Relaxed surfaces of KTlRe2O8 (Pmn21)

Miller indices refer to the conventional cell with roughly a = 5.8 Å, b = 5.5 Å, c = 13.4 Å. A slab's termination, or an adsorbate's site, needn't be the most stable one. Unless it was free, the lattice is the bulk crystal's, which may come from another functional.

A (001) slab (2 K, 16 O, 4 Re and 2 Tl atoms), relaxed in r2SCAN with the first 10 atoms held:
24
Lattice="5.4475 0 0 0 5.774 0 0 0 27.1631" pbc="T T F"
O 5.015 0 11.373
Re 1.248 0 11.808
Tl 3.963 2.887 11.981
O 1.613 1.402 12.752
O 1.613 4.372 12.752
O 4.347 1.408 14.411
O 4.347 4.366 14.411
K 1.228 2.887 15.116
Re 3.88 0 15.301
O 2.165 0 15.56
O 0.959 1.485 7.808
O 0.959 4.289 7.808
K 4.215 0 8.55
Re 1.484 2.887 8.658
O 3.223 2.887 8.78
O 0.784 2.887 10.245
O 2.224 0 10.384
O 4.695 0 16.825
O 3.237 2.887 16.927
O 0.401 2.887 18.071
Re 4.137 2.887 18.407
Tl 1.483 0 18.565
O 3.72 1.489 19.325
O 3.72 4.285 19.325

A (110) slab (6 K, 48 O, 12 Re and 6 Tl atoms), relaxed in r2SCAN with the first 36 atoms held:
72
Lattice="7.9381 0 0 0 13.2613 0 0 0 30.0567" pbc="T T F"
O 5.979 10.8 12.222
O 2.074 9.142 12.268
O 7.823 0.138 12.424
O 7.786 5.32 12.463
Re 3.344 8.198 12.964
Tl 7.318 8.371 12.958
Re 7.156 1.567 13.13
Tl 3.181 1.74 13.136
O 2.714 11.95 13.632
O 2.677 6.769 13.671
O 0.488 2.512 13.826
O 4.52 4.17 13.873
O 4.112 9.142 14.192
O 0.193 10.8 14.252
O 6.003 1.132 14.352
O 5.774 6.59 14.595
K 5.457 11.506 14.931
Re 1.537 11.691 14.879
K 1.304 4.875 15.126
Re 5.224 5.06 15.178
O 0.987 13.22 15.462
O 0.758 7.762 15.705
O 6.568 4.17 15.805
O 2.649 2.512 15.865
O 6.273 9.142 16.23
O 2.241 10.8 16.184
O 4.084 0.138 16.386
O 4.047 5.32 16.425
Re 7.543 8.198 16.926
Tl 3.58 8.371 16.92
Re 3.418 1.567 17.093
Tl 7.381 1.74 17.099
O 6.877 6.769 17.633
O 6.914 11.95 17.594
O 4.688 2.512 17.789
O 0.782 4.17 17.835
O 0.342 7.783 7.862
O 5.672 8.767 8.378
Re 7.102 8.085 9.075
Tl 3.083 8.507 9.176
O 6.42 11.959 9.722
O 0.316 4.154 9.942
O 6.661 6.621 9.885
O 7.78 9.193 10.234
O 3.842 10.89 10.318
O 1.7 6.527 10.633
Re 5.243 11.72 10.946
K 1.06 11.414 11.108
Re 1.038 5.029 11.217
K 5.213 4.898 11.312
O 4.74 13.251 11.566
O 4.486 7.769 11.725
O 2.358 4.082 11.84
O 6.357 2.514 11.937
O 0.405 9.145 18.119
O 4.404 10.713 18.217
O 2.275 1.138 18.331
O 2.021 6.62 18.49
K 1.548 11.528 18.745
Re 5.724 11.659 18.84
K 5.701 4.784 18.949
Re 1.518 5.09 19.111
O 5.061 13.157 19.424
O 2.92 4.259 19.739
O 6.919 2.563 19.822
O 6.446 10.785 20.114
O 0.1 13.252 20.172
O 0.341 5.328 20.335
Tl 3.678 1.876 20.881
Re 7.597 1.454 20.982
O 1.089 2.136 21.679
O 6.419 1.152 22.194

A (001) slab (2 K, 16 O, 4 Re and 2 Tl atoms), relaxed in r2SCAN with the first 8 atoms held:
24
Lattice="5.4475 0 0 0 5.774 0 0 0 28.6422" pbc="T T F"
K 1.228 2.887 12.517
Re 3.88 0 12.702
O 2.165 0 12.962
O 4.682 0 14.232
O 3.228 2.887 14.411
O 0.432 2.887 15.404
Re 4.2 2.887 15.84
Tl 1.484 0 16.013
O 1.979 0 7.739
O 4.948 0 9.06
Re 1.218 0 9.266
Tl 3.9 2.887 9.436
O 1.7 1.43 10.14
O 1.7 4.344 10.14
O 4.35 1.413 11.822
O 4.35 4.361 11.822
O 3.833 1.483 16.78
O 3.833 4.291 16.78
O 1.099 1.457 18.513
O 1.099 4.317 18.513
K 4.247 0 19.04
Re 1.586 2.887 19.377
O 3.307 2.887 19.565
O 0.851 2.887 20.92

A (112) slab (8 K, 64 O, 16 Re and 8 Tl atoms), relaxed in r2SCAN with the first 39 atoms held:
96
Lattice="7.9381 0 0 -0.4616 15.4487 0 0 0 28.5885" pbc="T T F"
O 1.726 6.3 12.041
O 1.754 11.08 12.341
O 1.15 13.837 12.355
K 0.796 1.084 12.452
Re 4.814 1.269 12.502
Re 2.42 12.669 12.468
Re 2.495 4.86 12.61
K 0.381 8.708 12.619
Tl 6.395 12.821 12.551
Tl 6.458 5.005 12.705
O 5.645 7.754 12.84
Re 4.301 8.84 12.759
O 4.851 10.452 13.042
O 5.056 15.284 13.166
O 1.342 3.859 13.436
O 3.765 5.313 13.692
O 4.264 2.283 13.787
O 3.124 8.423 13.962
O 3.189 12.85 14.006
O -0.141 6.713 14.583
O -0.165 10.889 14.597
O 7.361 1.963 14.672
O 7.208 14.242 14.909
O 2.252 0.099 14.966
O 5.926 4.267 15.442
O 5.954 9.047 15.743
O 5.35 11.804 15.756
Re 6.62 10.636 15.869
K 4.534 14.5 15.853
Re 0.614 14.685 15.903
Re 6.694 2.827 16.012
K 4.581 6.676 16.02
Tl 2.657 10.788 15.953
Tl 2.72 2.973 16.106
O 1.907 5.722 16.241
Re 0.563 6.808 16.16
O 1.113 8.42 16.444
O 1.318 13.251 16.567
O 5.542 1.826 16.837
O 7.137 6.263 7.832
O 7.168 10.643 7.933
O 7.372 15.013 7.923
O 7.246 3.038 8.138
O 2.028 3.886 8.202
O 5.192 8.143 8.636
O 5.273 0.413 8.826
O 5.466 13.121 8.811
Re 6.097 14.713 9.04
K 4.668 3.103 9.098
Re 0.692 3.289 9.124
Re 6.271 6.901 9.167
Tl 1.996 14.882 9.22
O 1.511 9.731 9.313
K 4.397 10.674 9.292
Tl 2.109 7.008 9.394
Re 0.165 10.833 9.353
O 0.774 12.453 9.453
O 1.15 1.777 9.854
O 5.329 5.648 9.923
O 7.439 7.546 10.286
O 0.293 4.435 10.363
O 6.737 14.843 10.649
O 7.057 10.53 10.711
O 3.589 8.734 11.184
O 3.572 12.917 11.194
O 3.192 4.001 11.285
O 3.469 0.83 11.505
O 5.988 2.141 11.568
O 0.026 3.281 17.094
O 0.478 0.25 17.17
O 7.332 6.394 17.371
O 7.389 10.825 17.408
O 4.209 4.63 17.93
O 3.819 8.688 17.889
O 2.935 15.381 17.873
O 3.746 11.812 18.419
O 5.751 13.847 18.403
O 2.052 2.177 18.957
K 0.904 12.431 19.209
Re 2.833 0.675 19.333
K 0.989 4.632 19.314
Re 2.839 8.632 19.328
Tl 6.554 8.855 19.329
O 1.583 9.826 19.287
Tl 6.804 1.006 19.395
Re 4.929 12.653 19.371
Re 4.832 4.793 19.543
O 2.094 7.075 19.479
O 6.227 3.771 19.749
O 5.299 6.435 19.806
O 6.112 11.555 20.01
O 1.24 15.069 20.115
O 4.197 1.004 20.331
O 3.589 4.361 20.643
O 3.873 8.954 20.661
O 4.114 13.443 20.65

A (101) slab (4 K, 32 O, 8 Re and 4 Tl atoms), relaxed in r2SCAN with the first 24 atoms held:
48
Lattice="5.4475 0 0 0 14.4637 0 0 0 24.8964" pbc="T T F"
Re 3.88 1.44 10.501
Re 1.567 8.672 10.501
O 2.165 1.202 10.604
O 3.282 8.434 10.604
O 1.613 4.336 10.768
O 3.835 11.568 10.768
O 4.682 0.038 11.111
O 0.765 7.27 11.111
O 4.347 2.818 11.436
O 1.101 10.05 11.436
Tl 3.963 5.636 11.822
Tl 1.484 12.868 11.822
K 1.228 2.762 13.074
K 4.219 9.994 13.074
O 1.613 5.522 13.492
O 3.835 12.754 13.492
O 3.228 1.026 13.83
O 2.219 8.258 13.83
O 4.347 3.999 14.149
O 1.101 11.231 14.149
O 0.432 0.115 14.226
O 5.015 7.347 14.226
Re 1.248 6.948 14.4
Re 4.2 14.18 14.4
K 1.265 0.545 8.146
O 1.441 3.312 8.141
K 4.183 7.777 8.146
O 4.006 10.544 8.141
O 2.175 6.01 8.539
O 3.273 13.242 8.539
O 4.322 1.664 8.849
O 1.126 8.896 8.849
O 4.986 5.201 9.048
O 0.461 12.432 9.048
Re 1.199 4.707 9.125
Re 4.249 11.939 9.125
O 2.128 3.275 15.747
O 3.319 10.507 15.747
Re 3.816 3.671 15.765
Re 1.631 10.903 15.765
O 1.589 6.674 16.067
O 3.858 13.906 16.067
O 4.676 2.314 16.411
O 0.771 9.546 16.411
O 4.095 5.062 16.746
O 1.353 12.294 16.746
Tl 1.391 0.619 16.821
Tl 4.056 7.851 16.821

A (011) slab (6 K, 48 O, 12 Re and 6 Tl atoms), relaxed in r2SCAN with the first 24 atoms held:
72
Lattice="5.774 0 0 0 14.3365 0 0 0 30.0016" pbc="T T F"
O 0 12.301 12.819
Tl 2.887 8.307 13.122
Tl 0 1.046 13.349
O 1.479 3.439 13.917
O 4.295 3.439 13.917
O 0 7.344 13.864
Re 0 11.409 14.307
O 1.408 10.409 14.4
O 4.366 10.409 14.4
O 2.887 13.237 14.353
O 2.887 5.804 14.526
Re 2.887 4.085 14.687
Re 0 7.109 15.583
O 0 12.519 15.629
O 1.485 0.866 15.815
O 4.289 0.866 15.815
Re 2.887 14.19 15.794
O 0 5.418 15.939
O 1.402 7.844 16.28
O 4.372 7.844 16.28
O 2.887 3.673 16.372
K 2.887 10.176 16.822
K 0 2.906 17.07
O 2.887 13.149 17.183
O 0 13.942 7.648
Tl 2.887 10.379 8.416
Tl 0 2.932 8.639
O 0 9.485 8.768
O 1.491 5.216 9.012
O 4.283 5.216 9.012
O 2.887 1.327 9.171
O 2.887 7.686 9.157
Re 0 13.37 9.26
O 1.41 12.395 9.539
O 4.364 12.395 9.539
Re 2.887 6.018 9.631
O 0 0.391 10.344
Re 0 9.126 10.459
O 0 7.423 10.729
Re 2.887 1.939 10.778
O 1.477 2.928 10.979
O 4.297 2.928 10.979
O 1.418 9.814 11.182
O 4.356 9.814 11.182
O 2.887 5.906 11.367
K 2.887 12.159 11.859
O 2.887 0.663 11.956
K 0 5.041 12.04
O 0 10.459 17.937
Tl 2.887 6.143 18.141
Tl 0 13.307 18.337
O 1.464 1.475 19.041
O 4.31 1.475 19.041
O 0 5.134 18.992
O 1.409 8.333 19.198
O 4.365 8.333 19.198
Re 0 9.333 19.264
O 2.887 11.062 19.455
O 2.887 3.821 19.697
Re 2.887 2.103 19.811
Re 0 5.195 20.731
O 0 10.16 20.774
Re 2.887 12.06 20.872
O 1.489 13.081 20.858
O 4.285 13.081 20.858
O 1.387 6.063 21.274
O 4.387 6.063 21.274
O 0 3.584 21.375
O 2.887 1.615 21.467
K 2.887 8.307 21.514
K 0 0.897 21.597
O 2.887 11.046 22.264

A (111) slab (6 K, 48 O, 12 Re and 6 Tl atoms), relaxed in r2SCAN with the first 30 atoms held:
72
Lattice="7.9381 0 0 3.7383 13.8406 0 0 0 28.3391" pbc="T T F"
O 7.67 10.854 11.842
Re 2.956 1.194 11.92
Tl 6.919 1.358 11.976
O 3.586 4.981 12.355
O 8.235 7.527 12.364
K 4.995 11.336 12.694
Re 9.014 11.528 12.697
O 4.226 1.9 12.858
O 1.803 0.427 12.966
O 5.812 8.699 13.263
O 8.259 3.475 13.376
Re 7.082 7.595 13.659
Tl 3.119 7.763 13.703
O 9.718 10.301 13.693
O 8.463 12.826 13.694
O 6.415 6.023 13.927
O 3.623 12.733 14.631
O 6.387 1.316 14.811
K 5.043 3.793 14.779
O 1.575 5.587 14.761
Re 8.962 3.955 14.882
O 7.851 8.148 15.106
O 2.368 2.922 15.228
O 6.452 10.999 15.373
O 3.931 9.72 15.638
Re 7.156 0.06 15.717
Tl 3.181 0.224 15.772
O 7.786 3.846 16.151
O 4.496 6.393 16.16
K 9.195 10.201 16.491
O 6.141 12.953 8.009
O 3.372 12.348 8.133
O 4.055 8.682 8.68
K 8.716 12.36 8.973
Re 4.805 12.629 9.048
O 9.435 9.774 9.289
O 3.944 4.633 9.601
Re 2.755 8.696 9.81
O 2.094 7.109 9.964
Tl 6.58 8.885 9.966
O 5.194 11.224 10.001
O 0.782 0.122 10.112
O 3.705 0.06 10.839
O 5.344 6.686 10.924
Re 4.738 5.063 11.05
O 2.176 2.464 11.06
K 8.948 4.929 11.104
O 6.082 3.988 11.31
O 3.367 9.21 11.351
O 10.183 12.141 11.57
Re 5.283 10.375 16.497
O 0.494 0.759 16.654
O 9.764 13.127 16.788
O 4.772 2.293 17.133
O 2.17 7.725 17.178
Tl 7.117 6.647 17.424
O 5.994 9.107 17.424
Re 3.375 6.52 17.499
O 4.672 11.635 17.521
O 2.581 5 17.77
O 7.589 11.462 18.231
K 1.566 2.635 18.4
O 5.837 4.494 18.523
O 2.782 0.223 18.573
Re 5.387 2.835 18.661
O 4.254 6.979 18.89
O 6.794 1.905 19.116
Re 7.189 12.681 19.394
Tl 11.23 13.139 19.467
O 4.137 2.682 19.826
O 8.636 13.137 20.226
O 6.017 12.097 20.506
